Relaxed crystal structures

La2CoO4 (Cmce), relaxed in r2SCAN+U+rVV10:
{"group": "Cmce", "cell": {"a": 5.442, "b": 12.562, "c": 5.635}, "sites": [["Co", "4a", 0, 0, 0], ["La", "8f", 0, 0.3622, 0.015], ["O", "8e", 0.25, 0.0153, 0.25], ["O", "8f", 0, 0.1809, 0.9386]]}

Co3Si2O5(OH)4 (P31m), relaxed in r2SCAN+U+rVV10:
{"group": "P31m", "cell": {"a": 5.343, "c": 7.213}, "sites": [["Co", "3c", 0.3328, 0, 0.457], ["Si", "2b", "1/3", "2/3", 0.0701], ["O", "2b", "1/3", "2/3", 0.2908], ["O", "3c", 0.5078, 0, 0.9871], ["O", "3c", 0.6659, 0, 0.5938], ["O", "1a", 0, 0, 0.3004], ["H", "3c", 0.6525, 0, 0.727], ["H", "1a", 0, 0, 0.1672]]}

KCoO2 (P4/nmm), relaxed in r2SCAN+U+rVV10:
{"group": "P4/nmm", "origin": 2, "cell": {"a": 3.784, "c": 7.851}, "sites": [["K", "2c", 0.25, 0.25, 0.8433], ["Co", "2c", 0.25, 0.25, 0.4081], ["O", "2b", 0.75, 0.25, 0.5], ["O", "2c", 0.25, 0.25, 0.1875]]}

Ca4CoO5 (R-3m), relaxed in r2SCAN+U+rVV10:
{"group": "R-3m", "cell": {"a": 3.32, "c": 39.905}, "sites": [["Co", "3a", 0, 0, 0], ["Ca", "6c", 0, 0, 0.3952], ["Ca", "6c", 0, 0, 0.7984], ["O", "6c", 0, 0, 0.6947], ["O", "6c", 0, 0, 0.0968], ["O", "3b", 0, 0, 0.5]]}

Ca4CoO5 (R-3m), relaxed in r2SCAN+rVV10:
{"group": "R-3m", "cell": {"a": 3.313, "c": 39.862}, "sites": [["Co", "3a", 0, 0, 0], ["Ca", "6c", 0, 0, 0.3949], ["Ca", "6c", 0, 0, 0.7983], ["O", "6c", 0, 0, 0.6942], ["O", "6c", 0, 0, 0.0967], ["O", "3b", 0, 0, 0.5]]}

Ca4CoO5 (R-3m), relaxed in r2SCAN+U+rVV10:
{"group": "R-3m", "cell": {"a": 3.321, "c": 79.955}, "sites": [["Co", "6c", 0, 0, 0.3471], ["Ca", "6c", 0, 0, 0.0446], ["Ca", "6c", 0, 0, 0.7461], ["Ca", "6c", 0, 0, 0.4477], ["Ca", "6c", 0, 0, 0.1492], ["O", "3a", 0, 0, 0], ["O", "6c", 0, 0, 0.6944], ["O", "6c", 0, 0, 0.3954], ["O", "6c", 0, 0, 0.0969], ["O", "6c", 0, 0, 0.7985], ["O", "3b", 0, 0, 0.5]]}

Ca4CoO5 (R3m), relaxed in r2SCAN+U+rVV10:
{"group": "R3m", "cell": {"a": 3.338, "c": 81.097}, "sites": [["Co", "3a", 0, 0, 0.617], ["Co", "3a", 0, 0, 0.317], ["Ca", "3a", 0, 0, 0.6808], ["Ca", "3a", 0, 0, 0.0484], ["Ca", "3a", 0, 0, 0.4161], ["Ca", "3a", 0, 0, 0.7837], ["Ca", "3a", 0, 0, 0.1513], ["Ca", "3a", 0, 0, 0.519], ["Ca", "3a", 0, 0, 0.8866], ["Ca", "3a", 0, 0, 0.2543], ["O", "3a", 0, 0, -0.0017], ["O", "3a", 0, 0, 0.3654], ["O", "3a", 0, 0, 0.733], ["O", "3a", 0, 0, 0.1006], ["O", "3a", 0, 0, 0.4683], ["O", "3a", 0, 0, 0.8359], ["O", "3a", 0, 0, 0.2035], ["O", "3a", 0, 0, 0.5712], ["O", "3a", 0, 0, 0.9383], ["O", "3a", 0, 0, 0.6392]]}

Ca4CoO5 (C2/m), relaxed in r2SCAN+U+rVV10:
{"group": "C2/m", "cell": {"a": 10.91, "b": 3.313, "c": 8.082, "beta": 119.13}, "sites": [["Co", "2a", 0, 0, 0], ["Ca", "4i", 0.7983, 0, 0.1958], ["Ca", "4i", 0.5983, 0, 0.3914], ["O", "4i", 0.1966, 0, 0.2907], ["O", "4i", 0.407, 0, 0.0914], ["O", "2c", 0, 0, 0.5]]}

Ca4CoO5 (I4/m), relaxed in r2SCAN+U+rVV10:
{"group": "I4/m", "cell": {"a": 7.363, "c": 4.712}, "sites": [["Co", "2a", 0, 0, 0], ["Ca", "8h", 0.4, 0.2042, 0], ["O", "8h", 0.2874, 0.9065, 0], ["O", "2b", 0, 0, 0.5]]}
